Relaxed surfaces of Ge (C2/m)

Miller indices refer to the conventional cell with roughly a = 13.3 Å, b = 4.0 Å, c = 51.9 Å, beta = 93.7°. A slab's termination, or an adsorbate's site, needn't be the most stable one. Unless it was free, the lattice is the bulk crystal's, which may come from another functional.

A (001) slab (Ge60), relaxed in r2SCAN+rVV10:
60
Lattice="4.0013 0 0 -2.0006 6.5295 0 0 0 64.0741" pbc="T T F"
Ge 0 1.609 6.94
Ge 2.001 2.918 7.737
Ge 2.001 5.553 8.168
Ge 0 5.875 9.557
Ge 2.001 1.776 9.968
Ge 0 2.343 11.261
Ge 0 4.727 11.704
Ge 2.001 5.31 12.985
Ge 0 1.172 13.411
Ge 2.001 1.754 14.692
Ge 2.001 4.143 15.13
Ge 0 4.721 16.412
Ge 2.001 0.582 16.839
Ge 0 1.163 18.12
Ge 0 3.552 18.556
Ge 2.001 4.132 19.837
Ge 2.001 6.522 20.265
Ge 2.001 0.573 21.546
Ge 2.001 2.962 21.981
Ge 0 3.543 23.261
Ge 0 5.932 23.691
Ge 2.001 6.513 24.971
Ge 0 2.373 25.405
Ge 2.001 2.954 26.685
Ge 2.001 5.343 27.116
Ge 0 5.924 28.396
Ge 2.001 1.784 28.829
Ge 0 2.365 30.109
Ge 0 4.754 30.541
Ge 2.001 5.335 31.82
Ge 0 1.195 32.254
Ge 2.001 1.775 33.533
Ge 2.001 4.165 33.965
Ge 0 4.746 35.245
Ge 2.001 0.605 35.678
Ge 0 1.186 36.958
Ge 0 3.576 37.389
Ge 2.001 4.157 38.669
Ge 0 0.016 39.103
Ge 2.001 0.597 40.383
Ge 2.001 2.987 40.813
Ge 0 3.567 42.093
Ge 0 5.956 42.528
Ge 0 0.008 43.809
Ge 0 2.398 44.238
Ge 2.001 2.977 45.518
Ge 2.001 5.366 45.954
Ge 0 5.947 47.235
Ge 2.001 1.809 47.662
Ge 0 2.386 48.944
Ge 0 4.775 49.382
Ge 2.001 5.358 50.663
Ge 0 1.219 51.089
Ge 2.001 1.803 52.37
Ge 2.001 4.187 52.813
Ge 0 4.753 54.106
Ge 2.001 0.655 54.517
Ge 0 0.976 55.906
Ge 0 3.611 56.337
Ge 2.001 4.921 57.134
